Relaxed structures: P63/mmc AuSn(10-11) on Fm-3m BaSe(100)

3 cells of AuSn(10-11) on 4 of BaSe(100), with [01-1-1] along [011]; the film is strained by +1.7% and −1.8% in the plane and +0.3% along its normal. The learned potential PET-MAD placed the film on the substrate, for up to three pairs of terminations. DFT then relaxed up to 6 Å on each side of the interface, with the rest of the substrate held and the rest of the film rigid, and the same atoms of each slab alone.

The interface (24 Au, 24 Ba, 24 Se and 24 Sn atoms), relaxed in r2SCAN+rVV10:
96
Lattice="9.3468 0 0 0 9.3468 0 0 0 43.2" pbc="T T F"
Se 0.002 0.005 6.764
Se 4.675 0.005 6.764
Ba 2.339 2.341 6.787
Ba 7.012 2.341 6.787
Se 0.002 4.679 6.764
Se 4.675 4.679 6.764
Ba 2.339 7.014 6.787
Ba 7.012 7.014 6.787
Ba 0.003 0.005 10.017
Ba 4.677 0.005 10.017
Se 2.338 2.343 10.022
Se 7.012 2.343 10.022
Ba 0.003 4.679 10.017
Ba 4.677 4.679 10.017
Se 2.338 7.017 10.022
Se 7.012 7.017 10.022
Se 0 0 13.337
Se 4.673 0 13.337
Ba 2.337 2.337 13.337
Ba 7.01 2.337 13.337
Se 0 4.673 13.337
Se 4.673 4.673 13.337
Ba 2.337 7.01 13.337
Ba 7.01 7.01 13.337
Ba 0 0 16.642
Ba 4.673 0 16.642
Se 2.337 2.337 16.642
Se 7.01 2.337 16.642
Ba 0 4.673 16.642
Ba 4.673 4.673 16.642
Se 2.337 7.01 16.642
Se 7.01 7.01 16.642
Se 9.337 0.002 19.896
Ba 2.343 2.338 19.921
Ba 6.996 2.345 19.916
Ba 2.347 6.992 19.945
Ba 7.001 6.996 19.918
Se 4.68 0.002 19.993
Se 4.677 4.662 19.991
Se 9.338 4.66 19.993
Se 2.34 2.344 23.139
Se 6.988 2.346 23.148
Se 2.334 6.999 23.137
Se 6.988 6.992 23.133
Ba 0.039 9.29 23.112
Ba 0.031 4.701 23.4
Ba 4.599 4.734 23.387
Ba 4.632 9.305 23.394
Au 1.717 1.488 25.535
Au 7.83 7.596 25.535
Sn 6.851 2.477 25.863
Au 5.091 4.239 26.645
Au 6.102 0.096 26.827
Au 9.235 3.22 26.832
Sn 0.28 6.064 26.814
Sn 3.252 9.033 26.804
Sn 9.076 0.24 27.027
Au 3.092 6.225 26.963
Sn 2.589 3.475 27.262
Sn 5.839 6.746 27.266
Au 4.443 1.645 28.469
Au 7.652 4.859 28.46
Au 1.438 7.879 28.634
Sn 9.313 3.1 29.824
Sn 6.203 9.333 29.825
Au 8.992 0.308 29.875
Sn 3.169 6.131 29.916
Au 2.844 3.32 30.066
Au 5.985 6.457 30.067
Sn 5.713 3.591 30.169
Sn 2.502 0.51 30.308
Sn 8.799 6.797 30.3
Au 7.439 1.861 31.622
Au 1.208 4.976 31.622
Au 4.324 8.092 31.622
Sn 9.179 0.13 33.029
Sn 2.948 3.246 33.029
Sn 6.064 6.362 33.029
Au 2.676 0.401 33.197
Au 5.791 3.516 33.197
Au 8.907 6.632 33.197
Sn 5.505 0.685 33.361
Sn 8.62 3.8 33.361
Sn 2.389 6.916 33.361
Au 1.01 2.071 34.785
Au 4.126 5.187 34.785
Au 7.242 8.303 34.785
Sn 2.752 0.333 36.127
Sn 5.868 3.448 36.127
Sn 8.984 6.564 36.127
Au 5.428 0.777 36.177
Au 8.544 3.893 36.177
Au 2.312 7.008 36.177
Sn 8.304 1.016 36.481
Sn 2.073 4.131 36.481
Sn 5.188 7.247 36.481

The strained slab of P63/mmc AuSn(10-11) alone (24 Au and 24 Sn atoms), relaxed in r2SCAN+rVV10:
48
Lattice="9.3468 0 0 0 9.3468 0 0 0 24" pbc="T T F"
Au 1.647 1.405 6.682
Au 4.763 4.521 6.682
Au 7.878 7.636 6.683
Sn 6.537 2.747 7.404
Sn 0.306 5.862 7.404
Sn 3.421 8.978 7.404
Au 6.116 0.051 7.868
Au 9.232 3.167 7.868
Au 3.001 6.283 7.868
Sn 8.901 0.383 8.046
Sn 2.67 3.498 8.046
Sn 5.785 6.614 8.046
Au 4.459 1.711 9.315
Au 7.575 4.827 9.315
Au 1.344 7.943 9.315
Sn 9.33 3.072 10.738
Sn 3.099 6.188 10.738
Sn 6.214 9.303 10.738
Au 9.064 0.222 10.91
Au 2.833 3.338 10.91
Au 5.949 6.454 10.91
Sn 2.573 0.483 11.059
Sn 5.689 3.598 11.059
Sn 8.805 6.714 11.059
Au 7.429 1.856 12.475
Au 1.198 4.971 12.475
Au 4.314 8.087 12.475
Sn 9.169 0.125 13.882
Sn 2.938 3.241 13.882
Sn 6.054 6.357 13.882
Au 2.665 0.395 14.05
Au 5.781 3.511 14.05
Au 8.897 6.627 14.05
Sn 5.495 0.68 14.213
Sn 8.61 3.795 14.213
Sn 2.379 6.911 14.213
Au 1 2.066 15.638
Au 4.116 5.182 15.638
Au 7.231 8.297 15.638
Sn 2.742 0.328 16.98
Au 5.418 0.772 17.03
Sn 5.858 3.443 16.98
Au 8.534 3.888 17.03
Sn 8.973 6.559 16.98
Au 2.302 7.003 17.03
Sn 8.294 1.011 17.334
Sn 2.062 4.126 17.334
Sn 5.178 7.242 17.334

The interface (24 Au, 24 Ba, 24 Se and 24 Sn atoms), relaxed in r2SCAN+rVV10:
96
Lattice="9.3468 0 0 0 9.3468 0 0 0 43.2" pbc="T T F"
Se 0.002 0.005 6.58
Se 4.675 0.005 6.58
Ba 2.339 2.341 6.603
Ba 7.012 2.341 6.603
Se 0.002 4.679 6.58
Se 4.675 4.679 6.58
Ba 2.339 7.014 6.603
Ba 7.012 7.014 6.603
Ba 0.003 0.005 9.833
Ba 4.677 0.005 9.833
Se 2.338 2.343 9.838
Se 7.012 2.343 9.838
Ba 0.003 4.679 9.833
Ba 4.677 4.679 9.833
Se 2.338 7.017 9.838
Se 7.012 7.017 9.838
Se 0 0 13.153
Se 4.673 0 13.153
Ba 2.337 2.337 13.153
Ba 7.01 2.337 13.153
Se 0 4.673 13.153
Se 4.673 4.673 13.153
Ba 2.337 7.01 13.153
Ba 7.01 7.01 13.153
Ba 0 0 16.458
Ba 4.673 0 16.458
Se 2.337 2.337 16.458
Se 7.01 2.337 16.458
Ba 0 4.673 16.458
Ba 4.673 4.673 16.458
Se 2.337 7.01 16.458
Se 7.01 7.01 16.458
Ba 7.016 2.328 19.749
Se 4.67 4.675 19.728
Se 4.655 0 19.789
Ba 2.323 2.341 19.753
Se 9.344 4.691 19.787
Ba 2.343 7.003 19.781
Ba 7.002 7.021 19.759
Se 0.012 9.329 19.769
Se 7.007 2.339 22.985
Se 2.314 2.377 22.982
Ba 4.72 4.614 22.976
Se 6.957 7.025 23.002
Ba 9.328 0.019 23.075
Ba 4.647 0.052 23.098
Ba 9.29 4.697 23.091
Se 2.379 6.965 23.199
Sn 3.262 6.13 25.895
Sn 0.178 2.749 26.018
Sn 6.634 9.271 26.016
Au 3.259 3.178 26.109
Au 6.206 6.117 26.061
Sn 5.993 3.385 26.246
Sn 2.716 0.511 26.441
Sn 8.868 6.665 26.444
Au 0.057 9.32 26.385
Au 1.343 4.861 27.506
Au 4.555 8.058 27.491
Au 7.615 1.804 27.855
Sn 3.079 3.188 28.985
Sn 6.222 6.325 28.958
Sn 0.034 0.029 29.155
Au 5.902 3.505 29.202
Au 2.876 0.311 29.261
Au 9.093 6.535 29.264
Sn 2.596 6.815 29.349
Sn 5.678 0.56 29.44
Sn 8.845 3.731 29.447
Au 1.218 1.958 30.823
Au 4.334 5.074 30.823
Au 7.449 8.189 30.823
Sn 2.977 0.207 32.165
Sn 6.093 3.322 32.165
Sn 9.208 6.438 32.165
Au 5.816 0.484 32.388
Au 8.931 3.599 32.388
Au 2.7 6.715 32.388
Sn 8.632 0.781 32.556
Sn 2.401 3.896 32.556
Sn 5.517 7.012 32.556
Au 4.148 2.152 33.907
Au 7.264 5.267 33.907
Au 1.032 8.383 33.907
Sn 5.961 0.354 35.218
Sn 9.076 3.47 35.218
Sn 2.845 6.585 35.218
Au 8.762 0.671 35.484
Au 2.531 3.787 35.484
Au 5.647 6.902 35.484
Sn 2.127 1.071 35.778
Sn 5.242 4.187 35.778
Sn 8.358 7.302 35.778
Au 6.987 2.441 36.636
Au 0.755 5.557 36.636
Au 3.871 8.672 36.636

The strained slab of P63/mmc AuSn(10-11) alone (24 Au and 24 Sn atoms), relaxed in r2SCAN+rVV10:
48
Lattice="9.3468 0 0 0 9.3468 0 0 0 24" pbc="T T F"
Sn 0.284 2.852 6.587
Sn 3.4 5.968 6.586
Sn 6.515 9.083 6.587
Sn 2.67 0.43 7.043
Au 3.134 3.081 7.026
Sn 5.785 3.547 7.045
Au 6.25 6.197 7.026
Sn 8.902 6.662 7.043
Au 0.019 9.312 7.026
Au 7.56 1.825 8.269
Au 1.33 4.941 8.27
Au 4.445 8.056 8.27
Sn 9.285 0.124 9.789
Sn 3.054 3.239 9.789
Sn 6.17 6.354 9.789
Au 2.804 0.356 9.925
Au 5.92 3.471 9.927
Au 9.035 6.588 9.925
Sn 5.675 0.599 10.056
Sn 8.79 3.714 10.056
Sn 2.558 6.83 10.057
Au 1.188 2.003 11.522
Au 4.303 5.118 11.522
Au 7.419 8.234 11.522
Sn 2.946 0.251 12.865
Sn 6.062 3.367 12.865
Sn 9.178 6.483 12.865
Au 5.785 0.528 13.087
Au 8.901 3.644 13.087
Au 2.67 6.76 13.087
Sn 8.602 0.825 13.256
Sn 2.371 3.941 13.256
Sn 5.486 7.056 13.256
Au 4.117 2.196 14.607
Au 7.233 5.312 14.607
Au 1.002 8.427 14.607
Sn 5.93 0.399 15.917
Sn 9.046 3.514 15.917
Sn 2.815 6.63 15.917
Au 8.732 0.716 16.184
Au 2.501 3.831 16.184
Au 5.616 6.947 16.184
Sn 2.096 1.116 16.477
Sn 5.212 4.231 16.477
Sn 8.327 7.347 16.477
Au 6.956 2.486 17.335
Au 0.725 5.601 17.335
Au 3.841 8.717 17.335
